Relaxed structures: P4/nmm NaMgAs(001) on P42/mnm SnO2(100)

3 cells of NaMgAs(001) on 4 of SnO2(100), with [110] along [001]; the film is strained by +3.8% and +2.6% in the plane and −1.7% along its normal. The learned potential PET-MAD placed the film on the substrate, for up to three pairs of terminations. DFT then relaxed up to 6 Å on each side of the interface, with the rest of the substrate held and the rest of the film rigid, and the same atoms of each slab alone.

The interface (18 As, 18 Mg, 18 Na, 64 O and 32 Sn atoms), relaxed in r2SCAN+rVV10:
150
Lattice="-6.4097 0 0 -3.2048 -9.5039 0 0 0 53.76" pbc="T T F"
O -6.411 -7.779 6.964
O -3.206 -7.779 6.964
O -6.411 -3.027 6.964
O -3.206 -3.027 6.964
Sn -8.013 -7.183 7.998
Sn -4.808 -7.183 7.998
Sn -4.808 -2.431 7.998
Sn -1.603 -2.431 7.998
O -6.41 -6.079 8.857
O -3.205 -6.079 8.857
O -6.41 -1.327 8.857
O -3.205 -1.327 8.857
O -8.013 -8.531 9.515
O -4.809 -8.531 9.515
O -4.809 -3.779 9.515
O -1.604 -3.779 9.515
Sn -6.411 -9.499 10.4
Sn -3.206 -9.499 10.4
Sn -6.411 -4.747 10.4
Sn -3.206 -4.747 10.4
O -8.013 -5.681 11.308
O -4.809 -5.681 11.308
O -4.809 -0.93 11.308
O -1.604 -0.93 11.308
O -6.41 -8.053 11.859
O -3.205 -8.053 11.859
O -6.41 -3.301 11.859
O -3.205 -3.301 11.859
Sn -8.012 -7.128 12.772
Sn -4.807 -7.128 12.772
Sn -4.807 -2.376 12.772
Sn -1.602 -2.376 12.772
O -6.41 -6.204 13.695
O -3.205 -6.204 13.695
O -6.41 -1.452 13.695
O -3.205 -1.452 13.695
O -8.012 -8.58 14.224
O -4.807 -8.58 14.224
O -4.807 -3.828 14.224
O -1.602 -3.828 14.224
Sn -6.41 -4.752 15.148
Sn -3.205 -4.752 15.148
Sn -3.205 0 15.148
Sn 0 0 15.148
O -8.012 -5.676 16.072
O -4.807 -5.676 16.072
O -4.807 -0.923 16.072
O -1.602 -0.923 16.072
O -6.41 -8.052 16.6
O -3.205 -8.052 16.6
O -6.41 -3.3 16.6
O -3.205 -3.3 16.6
Sn -8.012 -7.128 17.524
Sn -4.807 -7.128 17.524
Sn -4.807 -2.376 17.524
Sn -1.602 -2.376 17.524
O -6.41 -6.204 18.447
O -3.205 -6.204 18.447
O -6.41 -1.452 18.447
O -3.205 -1.452 18.447
O -8.012 -8.58 18.976
O -4.807 -8.58 18.976
O -4.807 -3.828 18.976
O -1.602 -3.828 18.976
Sn -6.41 -4.752 19.9
Sn -3.205 -4.752 19.9
Sn -3.205 0 19.9
Sn 0 0 19.9
O -8.008 -5.671 20.832
O -4.811 -5.666 20.839
O -4.805 -0.919 20.835
O -1.603 -0.919 20.84
O -6.402 -8.066 21.385
O -3.21 -8.065 21.38
O -6.409 -3.306 21.369
O -3.202 -3.326 21.396
Sn -8.01 -7.125 22.265
Sn -4.808 -7.119 22.278
Sn -4.813 -2.38 22.27
Sn -1.591 -2.375 22.277
O -6.414 -6.183 23.233
O -3.201 -6.169 23.183
O -6.396 -1.408 23.207
O -3.208 -1.44 23.203
O -8.002 -8.477 23.798
O -4.845 -3.703 23.845
O -1.576 -3.706 23.834
O -4.793 -8.441 23.862
Sn -3.217 -4.751 24.607
Sn -3.183 -0.047 24.64
Sn -6.39 -0.028 24.68
Sn -6.424 -4.846 24.751
O -1.588 -0.723 25.717
O -4.758 -5.4 25.773
O -8.099 -5.344 25.804
O -4.769 -0.5 25.835
Na -1.184 -1.935 27.598
Na -3.479 -5.766 27.693
Na -7.432 -9.181 27.905
As -3.775 -2.522 29.126
As -3.788 -8.874 29.157
As -7.029 -5.744 29.151
Mg -5.407 -4.127 30.49
Mg -8.614 -7.292 30.608
Mg -5.406 -7.29 30.56
Mg -2.189 -4.12 30.567
Mg -5.407 -0.986 30.616
Mg -2.194 -0.954 30.612
As -6.999 -8.882 32.1
As -3.818 -5.693 32.077
As -6.99 -2.558 32.092
Na -3.794 -8.88 33.127
Na -6.998 -5.712 33.127
Na -3.794 -2.544 33.127
Na -6.998 -8.878 35.002
Na -3.793 -5.71 35.002
Na -6.998 -2.542 35.002
As -3.792 -8.88 36.061
As -6.997 -5.712 36.061
As -3.792 -2.544 36.061
Mg -8.601 -7.294 37.549
Mg -5.396 -7.294 37.548
Mg -5.396 -4.126 37.549
Mg -2.191 -4.126 37.548
Mg -5.396 -0.958 37.548
Mg -2.191 -0.958 37.549
As -6.999 -8.879 39.036
As -3.794 -5.711 39.036
As -6.999 -2.543 39.036
Na -3.794 -8.88 40.094
Na -6.998 -5.712 40.094
Na -3.794 -2.544 40.094
Na -6.998 -8.878 41.969
Na -3.793 -5.71 41.969
Na -6.998 -2.542 41.969
As -3.802 -8.876 43
As -7.006 -5.708 43
As -3.802 -2.54 43
Mg -8.612 -7.291 44.462
Mg -5.412 -7.293 44.462
Mg -5.407 -4.123 44.462
Mg -2.207 -4.125 44.462
Mg -5.412 -0.958 44.462
Mg -2.202 -0.955 44.462
As -7.014 -8.876 45.956
As -3.809 -5.708 45.956
As -7.014 -2.54 45.956
Na -3.804 -8.871 46.857
Na -7.009 -5.703 46.857
Na -3.804 -2.535 46.857

The strained slab of P4/nmm NaMgAs(001) alone (18 As, 18 Mg and 18 Na atoms), relaxed in r2SCAN+rVV10:
54
Lattice="-6.4097 0 0 -3.2048 -9.5039 0 0 0 32" pbc="T T F"
Na -6.97 -8.854 6.691
Na -3.776 -5.699 6.698
Na -6.977 -2.555 6.693
As -3.779 -8.875 7.595
As -6.981 -5.709 7.595
As -3.779 -2.545 7.594
Mg -8.584 -7.294 9.09
Mg -5.377 -7.293 9.09
Mg -5.38 -4.124 9.09
Mg -2.175 -4.125 9.092
Mg -5.378 -0.957 9.084
Mg -2.174 -0.956 9.082
As -6.98 -8.879 10.545
As -6.982 -2.539 10.545
As -3.776 -5.711 10.55
Na -3.767 -8.881 11.578
Na -6.972 -5.713 11.578
Na -3.767 -2.545 11.578
Na -6.971 -8.88 13.453
Na -3.766 -5.712 13.453
Na -6.971 -2.544 13.453
As -3.766 -8.882 14.512
As -6.971 -5.714 14.512
As -3.766 -2.546 14.512
Mg -8.574 -7.296 16
Mg -5.369 -7.296 15.999
Mg -5.369 -4.128 16
Mg -2.164 -4.128 15.999
Mg -5.369 -0.96 15.999
Mg -2.164 -0.96 16
As -6.973 -8.881 17.487
As -3.768 -5.713 17.487
As -6.973 -2.545 17.487
Na -3.767 -8.881 18.545
Na -6.972 -5.713 18.545
Na -3.767 -2.545 18.545
Na -6.971 -8.88 20.42
Na -3.766 -5.712 20.42
Na -6.971 -2.544 20.42
As -3.775 -8.878 21.451
As -6.98 -5.71 21.451
As -3.775 -2.542 21.451
Mg -8.585 -7.293 22.913
Mg -5.386 -7.295 22.913
Mg -5.38 -4.125 22.913
Mg -2.181 -4.127 22.913
Mg -5.386 -0.959 22.913
Mg -2.176 -0.957 22.913
As -6.987 -8.878 24.407
As -3.783 -5.71 24.407
As -6.987 -2.542 24.407
Na -3.778 -8.873 25.309
Na -6.983 -5.705 25.309
Na -3.778 -2.537 25.309
